Relaxed structures: KIBr6

One point defect at a time was put into KIBr6: Br vacancy (next to 1 I); H interstitial; O interstitial. The perfect cell has 24 atoms. Its lattice was held, and the atoms relaxed.

KIBr6 (P-1), relaxed in r2SCAN+D3(BJ):
{"group": "P-1", "cell": {"a": 5.35, "b": 7.235, "c": 8.143, "alpha": 77.85, "beta": 89.96, "gamma": 69.66}, "sites": [["Br", "2i", 0.0308, 0.7505, 0.8323], ["Br", "2i", 0.3581, 0.9389, 0.5926], ["Br", "2i", 0.3909, 0.687, 0.2579], ["I", "1e", 0.5, 0.5, 0], ["K", "1g", 0, 0.5, 0.5]]}

A neutral Br vacancy (next to 1 I) in KIBr6 (P-1), 24-atom cell, spin-polarized, relaxed in r2SCAN:
23
Lattice="2.7904 -5.3341 -7.8747 -5.4144 1.8964 -8.1659 8.087 6.7181 0.0603" pbc="T T T"
Br 2.374 0.227 -15.284
Br -0.109 -2.579 -14.068
Br 4.538 1.095 -13.33
I 0.046 -4.314 -12.009
I 2.679 2.566 -12.001
Br 0.864 4.048 -10.71
Br 6.281 3.797 -10.59
Br 2.781 0.869 -9.91
Br 3.206 5.21 -8.942
Br 0.538 -2.086 -8.696
K 5.434 1.525 -7.964
K 0.128 2.059 -7.89
K 10.664 1.443 -7.675
Br 5.036 5.735 -7.496
Br 2.37 -1.566 -7.249
Br 2.805 2.692 -6.128
Br 7.953 2.379 -5.92
Br -0.891 -0.361 -5.559
Br 4.552 -0.75 -5.401
I 2.757 0.617 -3.954
Br 0.97 1.988 -2.479
Br 5.484 5.988 -2.024
Br 3.202 3.049 -0.716

A neutral Br vacancy (next to 1 I) in KIBr6 (P-1), 24-atom cell, spin-polarized, relaxed in PBEsol:
23
Lattice="2.721 -5.281 -7.7696 -5.327 1.821 -8.0354 7.9696 6.6425 0.0951" pbc="T T T"
Br 2.332 0.17 -15.019
Br -0.12 -2.567 -13.87
Br 4.436 0.965 -13.119
I 0.028 -4.305 -11.829
I 2.643 2.476 -11.786
Br 0.899 4.009 -10.458
Br 6.18 3.747 -10.36
Br 2.713 0.769 -9.716
Br 3.138 5.011 -8.734
Br 0.455 -2.125 -8.589
K 5.347 1.532 -7.83
K 0.094 1.996 -7.782
K 10.507 1.381 -7.542
Br 4.981 5.618 -7.299
Br 2.308 -1.549 -7.158
Br 2.733 2.711 -6.111
Br 7.857 2.369 -5.824
Br -0.875 -0.407 -5.494
Br 4.442 -0.748 -5.39
I 2.716 0.665 -3.93
Br 0.982 2.025 -2.402
Br 5.405 5.862 -1.931
Br 3.125 2.979 -0.686

A neutral H interstitial in KIBr6 (P-1), 24-atom cell, spin-polarized, relaxed in r2SCAN:
25
Lattice="2.7904 -5.3341 -7.8747 -5.4144 1.8964 -8.1659 8.087 6.7181 0.0603" pbc="T T T"
Br 2.412 0.27 -15.36
Br -0.204 -2.517 -14.093
Br 4.51 1.092 -13.58
I 2.694 2.549 -12.159
Br 0.902 3.972 -10.805
Br 6.402 3.634 -10.59
Br -2.589 0.979 -10.174
Br 2.723 0.971 -9.13
Br 3.126 4.926 -8.961
Br 0.659 -2.215 -8.771
K 5.857 1.109 -8.318
K -0.271 2.221 -8.072
K 10.736 1.464 -7.882
H 2.732 1.587 -7.758
Br 4.969 5.493 -7.562
Br 2.377 -1.855 -7.168
Br 7.82 2.453 -6.3
Br 2.598 2.678 -6.05
Br -0.795 -0.272 -5.806
Br 4.568 -0.655 -5.379
I -2.653 0.971 -4.293
I 2.731 0.784 -4.035
Br 0.867 2.211 -2.718
Br 5.767 5.813 -2.328
Br 3.206 3.108 -0.805

A neutral H interstitial in KIBr6 (P-1), 24-atom cell, spin-polarized, relaxed in PBEsol:
25
Lattice="2.721 -5.281 -7.7696 -5.327 1.821 -8.0354 7.9696 6.6425 0.0951" pbc="T T T"
Br 2.331 0.198 -15.15
Br -0.204 -2.496 -13.896
Br 4.405 0.965 -13.393
I 2.655 2.441 -11.967
Br 0.915 3.925 -10.604
Br 6.37 3.645 -10.33
Br -2.608 0.879 -9.938
Br 2.633 0.928 -9.013
Br 3.02 4.807 -8.858
Br 0.656 -2.22 -8.617
K 5.723 1.071 -8.157
K -0.269 2.156 -7.947
K 10.543 1.473 -7.714
H 2.674 1.59 -7.611
Br 4.886 5.441 -7.465
Br 2.386 -1.808 -7
Br 7.712 2.43 -6.23
Br 2.632 2.624 -5.986
Br -0.821 -0.354 -5.762
Br 4.488 -0.774 -5.237
I -2.594 0.939 -4.215
I 2.691 0.73 -3.937
Br 0.856 2.214 -2.658
Br 5.682 5.71 -2.23
Br 3.093 3.049 -0.828

A neutral O interstitial in KIBr6 (P-1), 24-atom cell, relaxed in r2SCAN:
25
Lattice="2.7904 -5.3341 -7.8747 -5.4144 1.8964 -8.1659 8.087 6.7181 0.0603" pbc="T T T"
Br -0.042 -2.679 -14.106
Br 4.676 1.075 -13.28
O 1.517 1.773 -12.6
I 0.011 -4.285 -11.951
I 2.929 2.623 -11.962
Br 6.045 3.809 -10.791
Br 1.233 4.297 -10.584
Br -2.515 0.951 -10.149
Br 3.115 1.036 -9.801
Br 8.175 0.817 -9.717
Br 0.391 -1.776 -8.89
Br 3.303 4.94 -8.677
K 2.747 8.452 -8.181
K 0.042 1.7 -8.085
K 5.643 1.975 -7.712
Br 2.205 -1.334 -7.367
Br -0.396 5.481 -7.41
Br 5.092 5.422 -7.143
Br 2.568 2.585 -6.031
Br 8.438 2.507 -5.848
Br 4.277 -0.754 -5.587
Br -0.775 -0.353 -5.21
I 2.709 0.809 -4.017
Br 0.996 2.288 -2.555
Br 3.233 3.058 -0.717

A neutral O interstitial in KIBr6 (P-1), 24-atom cell, relaxed in PBEsol:
25
Lattice="2.721 -5.281 -7.7696 -5.327 1.821 -8.0354 7.9696 6.6425 0.0951" pbc="T T T"
Br 2.412 0.138 -14.984
Br -0.071 -2.662 -13.92
Br 4.555 0.996 -13.131
O 1.393 1.794 -12.431
I 2.847 2.582 -11.763
I 7.915 2.363 -11.69
Br 5.855 3.696 -10.595
Br 1.257 4.262 -10.318
Br -2.493 0.825 -9.983
Br 3.012 0.95 -9.647
Br 7.996 0.726 -9.542
Br 0.339 -1.821 -8.836
Br 3.322 4.821 -8.456
K 0.018 1.628 -7.967
K 2.701 8.301 -8.032
K 5.566 1.913 -7.54
Br 2.16 -1.35 -7.306
Br 5.116 5.343 -6.92
Br 2.541 2.547 -5.957
Br 8.335 2.572 -5.73
Br 4.173 -0.811 -5.566
Br -0.748 -0.379 -5.13
I 2.663 0.769 -3.96
Br 1.028 2.27 -2.465
Br 3.22 2.99 -0.648
